Relaxed surfaces of ZrCuPt2 (P4/mmm)

Miller indices refer to the conventional cell with roughly a = 4.0 Å, c = 3.9 Å. A slab's termination, or an adsorbate's site, needn't be the most stable one. Unless it was free, the lattice is the bulk crystal's, which may come from another functional.

A (111) slab (7 Cu, 14 Pt and 7 Zr atoms), relaxed in r2SCAN:
28
Lattice="5.5856 0 0 2.6615 4.9107 0 0 0 28.7751" pbc="T T F"
Zr 7.812 4.651 7.401
Pt 6.549 2.174 7.525
Pt 5.032 4.722 7.525
Cu 3.723 2.217 7.612
Zr 5.474 3.259 9.675
Cu 1.349 0.803 9.846
Pt 4.189 0.784 9.836
Pt 2.685 3.309 9.836
Zr 2.872 1.71 12.072
Pt 5.67 1.731 12.121
Pt 4.223 4.161 12.121
Cu 7 4.168 12.1
Zr 0.263 0.156 14.388
Pt 3.055 0.156 14.388
Pt 1.593 2.612 14.388
Cu 4.386 2.612 14.388
Cu 1.773 1.055 16.676
Pt 4.549 1.063 16.654
Pt 3.102 3.493 16.654
Zr 5.901 3.513 16.703
Pt 6.087 1.914 18.939
Pt 4.584 4.44 18.939
Cu 7.423 4.42 18.93
Zr 3.298 1.964 19.1
Pt 3.741 0.501 21.25
Pt 2.223 3.05 21.25
Cu 5.049 3.007 21.163
Zr 0.961 0.572 21.375

A (100) slab (4 Cu, 8 Pt and 4 Zr atoms), relaxed in r2SCAN with the first 8 atoms held:
16
Lattice="3.8557 0 0 0 4.0414 0 0 0 29.1448" pbc="T T F"
Pt 1.928 0 11.541
Cu 0 2.021 11.541
Zr 0 0 13.562
Pt 1.928 2.021 13.562
Pt 1.928 0 15.583
Cu 0 2.021 15.583
Zr 0 0 17.603
Pt 1.928 2.021 17.603
Cu 0 2.021 7.516
Pt 1.928 0 7.591
Zr 0 0 9.406
Pt 1.928 2.021 9.583
Pt 1.928 0 19.615
Cu 0 2.021 19.622
Pt 1.928 2.021 21.501
Zr 0 0 21.802

A (212) slab (16 Cu, 32 Pt and 16 Zr atoms), relaxed in r2SCAN:
64
Lattice="5.5856 0 0 -0.2626 17.1013 0 0 0 25.5483" pbc="T T F"
Pt 3.925 1.132 7.616
Cu 1.08 1.162 7.706
Zr 5.312 7.298 8.204
Zr 2.387 16.046 8.203
Pt 2.48 7.361 8.308
Pt 5.181 15.983 8.309
Cu 1.247 5.104 8.918
Pt 4.089 5.052 8.917
Pt 1.126 13.682 8.91
Cu 3.848 13.74 8.972
Zr 2.758 2.719 9.266
Zr 5.376 11.442 9.391
Pt 0.004 2.821 9.499
Pt 2.592 11.446 9.487
Cu 1.345 9.085 9.972
Pt 4.174 9.059 9.953
Cu 4.29 0.476 10.242
Pt 1.529 0.443 10.284
Zr 2.878 6.663 10.744
Pt 0.07 6.756 10.782
Zr -0.068 15.207 10.788
Pt 2.728 15.268 10.922
Pt 1.559 4.342 11.486
Cu 4.327 4.317 11.485
Cu 1.412 12.914 11.522
Pt 4.239 12.91 11.528
Pt 0.095 10.526 11.987
Zr 2.893 10.54 11.972
Zr 0.232 2.017 12.108
Pt 3.031 2.012 12.112
Pt 1.575 8.187 12.708
Cu 4.387 8.198 12.69
Pt 4.274 16.734 12.84
Cu 1.461 16.724 12.858
Zr 0.293 5.803 13.44
Pt 3.08 5.808 13.437
Pt 0.168 14.395 13.561
Zr 2.955 14.382 13.576
Pt 1.609 12.011 14.02
Cu 4.436 12.008 14.027
Cu 1.784 3.503 14.063
Pt 4.552 3.478 14.063
Pt 3.121 9.653 14.626
Pt 0.455 1.064 14.766
Zr 3.233 1.157 14.805
Zr 0.33 9.714 14.76
Cu 1.821 7.345 15.307
Pt 4.582 7.377 15.264
Cu 4.503 15.836 15.576
Pt 1.674 15.863 15.595
Pt 0.521 4.999 16.05
Pt 3.256 13.475 16.061
Zr 0.472 13.479 16.157
Zr 3.352 5.101 16.282
Cu 4.864 2.716 16.631
Pt 2.021 2.768 16.631
Cu 2 11.181 16.576
Pt 4.723 11.24 16.638
Pt 3.631 0.459 17.24
Pt 0.667 8.939 17.239
Zr 0.798 0.522 17.344
Zr 3.462 8.876 17.346
Cu 5.03 6.658 17.842
Pt 2.186 6.688 17.932

A (211) slab (14 Cu, 28 Pt and 14 Zr atoms), relaxed in r2SCAN:
56
Lattice="5.5856 0 0 0.5251 13.7787 0 0 0 26.4554" pbc="T T F"
Cu 1.378 0.034 7.722
Pt 4.555 13.723 7.69
Zr 5.882 11.498 8.296
Zr 5.739 4.583 8.358
Pt 3.035 11.421 8.378
Pt 2.928 4.392 8.45
Cu 4.261 2.212 9.136
Pt 1.675 9.172 9.128
Pt 1.429 2.255 9.164
Cu 4.445 9.206 9.201
Zr 2.981 6.748 9.555
Pt 5.746 6.807 9.909
Zr 3.36 13.646 9.953
Pt 0.577 13.682 10.047
Cu 1.624 4.525 10.808
Pt 4.453 4.501 10.808
Cu 1.924 11.376 10.829
Pt 4.769 11.376 10.815
Zr 0.533 9.042 11.5
Zr 0.194 2.19 11.57
Pt 3.314 9.027 11.614
Pt 2.998 2.174 11.656
Pt 1.885 6.737 12.314
Cu 4.633 6.725 12.367
Cu 4.876 13.647 12.456
Pt 2.067 13.657 12.455
Pt 0.394 4.407 13.228
Zr 3.187 4.407 13.228
Pt 0.656 11.296 13.228
Zr 3.449 11.296 13.228
Cu 2.022 8.946 14
Pt 4.832 8.936 14
Cu 1.741 2.089 14.088
Pt 4.489 2.077 14.141
Pt 3.375 6.64 14.8
Pt 3.585 13.566 14.842
Zr 0.593 6.624 14.885
Zr 0.78 13.551 14.956
Pt 1.92 4.313 15.648
Cu 4.75 4.29 15.648
Pt 2.13 11.217 15.641
Cu 4.975 11.217 15.626
Pt 0.736 8.911 16.409
Pt 0.628 2.007 16.546
Zr 3.539 8.947 16.502
Zr 3.392 2.066 16.9
Cu 2.112 6.602 17.32
Pt 4.945 6.56 17.292
Cu 2.454 13.387 17.254
Pt 5.224 13.421 17.328
Pt 3.445 4.423 18.005
Zr 0.635 4.231 18.098
Pt 3.863 11.172 18.078
Zr 1.017 11.095 18.159
Cu 4.996 8.78 18.733
Pt 2.343 8.87 18.766
